Relaxed structures: Fdd2 Sr3P4(100) on P63/mmc WSe2(0001)

1 cell of Sr3P4(100) on 5 of WSe2(0001), with [001] along [1-100]; the film is strained by −2.1% and −5.0% in the plane and +2.4% along its normal. The learned potential PET-MAD placed the film on the substrate, for up to three pairs of terminations. DFT then relaxed up to 6 Å on each side of the interface, with the rest of the substrate held and the rest of the film rigid, and the same atoms of each slab alone.

The interface (28 P, 40 Se, 21 Sr and 20 W atoms), relaxed in r2SCAN+rVV10:
109
Lattice="0 5.7146 0 -8.2483 -2.8573 0 0 0 64" pbc="T T F"
Se -6.592 -1.912 6.57
Se -8.242 0.946 6.57
Se -4.942 0.946 6.57
Se -1.643 0.946 6.57
Se -3.293 3.803 6.57
W -8.245 -0.959 8.233
W -4.945 -0.959 8.233
W -6.595 1.898 8.233
W -3.296 1.898 8.233
W -1.646 4.755 8.233
Se -6.595 -1.912 9.894
Se -8.245 0.945 9.894
Se -4.945 0.945 9.894
Se -1.646 0.945 9.894
Se -3.296 3.802 9.894
Se -4.949 -0.952 13.21
Se -6.599 1.905 13.21
Se -3.299 1.905 13.21
Se 0 1.905 13.21
Se -1.65 4.762 13.21
W -6.599 -1.905 14.876
W -4.949 0.952 14.876
W -1.65 0.952 14.876
W -3.299 3.81 14.876
W 0 3.81 14.876
Se -4.949 -0.952 16.542
Se -6.599 1.905 16.542
Se -3.299 1.905 16.542
Se 0 1.905 16.542
Se -1.65 4.762 16.542
Se -6.599 -1.905 19.751
Se -4.949 0.952 19.751
Se -1.65 0.952 19.751
Se -3.299 3.81 19.751
Se 0 3.81 19.751
W -4.949 -0.952 21.417
W -6.599 1.905 21.417
W -3.299 1.905 21.417
W 0 1.905 21.417
W -1.65 4.762 21.417
Se -6.599 -1.905 23.084
Se -4.949 0.952 23.084
Se -1.65 0.952 23.084
Se -3.299 3.81 23.084
Se 0 3.81 23.084
Se -8.245 -0.932 26.326
Se -4.944 -0.932 26.328
Se -6.593 1.926 26.309
Se -3.294 1.913 26.325
Se -1.649 4.779 26.323
W -6.593 -1.895 27.986
W -8.235 0.99 27.984
W -4.956 0.985 27.992
W -1.647 0.963 27.999
W -3.292 3.81 27.991
Se -8.239 -0.913 29.647
Se -4.939 -0.926 29.652
Se -6.599 1.915 29.686
Se -3.296 1.915 29.669
Se -1.649 4.765 29.661
Sr -6.685 -1.783 32.409
P -1.221 0.769 32.52
P -3.938 3.581 32.919
Sr -1.022 3.645 33.235
Sr -3.875 0.74 33.691
P -0.673 0.783 34.642
P -3.393 3.694 35.026
P -7.415 -0.504 35.24
P -4.777 2.246 36.076
Sr -7.626 2.234 36.907
Sr -4.899 -0.626 37.146
Sr -1.861 2.191 37.132
P -4.801 2.19 38.283
P -1.992 -0.682 38.515
P -6.114 -2.113 39.363
P -0.67 3.625 39.588
Sr -6.072 0.779 40.702
Sr -0.664 0.778 40.764
Sr -3.468 3.647 40.832
P -0.606 3.629 41.923
P -3.443 0.771 42.176
P -7.568 2.196 43.016
P -4.73 -0.662 43.263
Sr -7.593 -0.644 44.35
Sr -4.792 2.204 44.422
Sr -1.95 -0.65 44.489
P -4.801 -0.668 45.593
P -1.992 2.175 45.825
P -6.114 0.745 46.672
P -0.67 0.768 46.898
Sr -6.072 -2.078 48.012
Sr -3.468 0.79 48.141
Sr -0.664 3.635 48.074
P -0.606 0.772 49.233
P -3.443 3.628 49.486
P -7.568 -0.661 50.326
P -4.73 2.195 50.572
Sr -4.726 -0.668 51.707
Sr -7.712 2.254 51.669
Sr -1.923 2.224 51.83
P -4.796 2.161 52.801
P -2.212 -0.208 53.697
P -6.125 3.476 53.963
P -0.815 3.817 54.123
Sr -6.227 0.509 54.82
Sr -3.411 3.196 55.284
Sr -0.03 0.371 56.263
P -0.831 3.24 56.413
P -7.225 0.463 57.48

The strained slab of Fdd2 Sr3P4(100) alone (28 P and 21 Sr atoms), relaxed in r2SCAN+rVV10:
49
Lattice="0 5.7146 0 -8.2483 -2.8573 0 0 0 38.4" pbc="T T F"
P -0.518 0.696 6.695
P -3.557 3.595 6.879
Sr -0.67 3.535 7.467
Sr -3.322 0.755 7.636
Sr -6.172 3.481 7.882
P -0.625 0.736 8.938
P -3.31 3.704 9.096
P -7.507 -0.554 9.854
P -4.679 2.159 10.172
Sr -4.774 -0.653 11.31
Sr -7.592 2.213 11.25
Sr -1.883 2.189 11.357
P -4.776 2.186 12.476
P -1.967 5.028 12.707
P -6.09 3.598 13.555
P -0.645 3.621 13.781
Sr -6.048 0.776 14.895
Sr -0.639 0.774 14.957
Sr -3.443 3.643 15.024
P -0.581 3.625 16.116
P -3.419 0.767 16.369
P -7.543 2.193 17.209
P -4.705 -0.666 17.455
Sr -7.568 -0.648 18.542
Sr -4.767 2.2 18.614
Sr -1.926 -0.654 18.682
P -4.776 -0.672 19.785
P -1.967 2.171 20.017
P -6.09 0.741 20.864
P -0.645 0.764 21.09
Sr -6.048 -2.082 22.204
Sr -3.443 0.786 22.334
Sr -0.639 3.632 22.266
P -0.581 0.768 23.425
P -3.419 3.624 23.678
P -7.543 -0.665 24.518
P -4.705 2.191 24.765
Sr -4.701 -0.672 25.899
Sr -7.687 2.25 25.861
Sr -1.898 2.22 26.022
P -4.772 2.157 26.993
P -2.187 -0.212 27.889
P -6.1 3.472 28.155
P -0.79 3.813 28.316
Sr -6.202 0.506 29.012
Sr -3.386 3.192 29.476
Sr -0.005 0.367 30.455
P -0.806 3.236 30.606
P -7.2 0.459 31.672
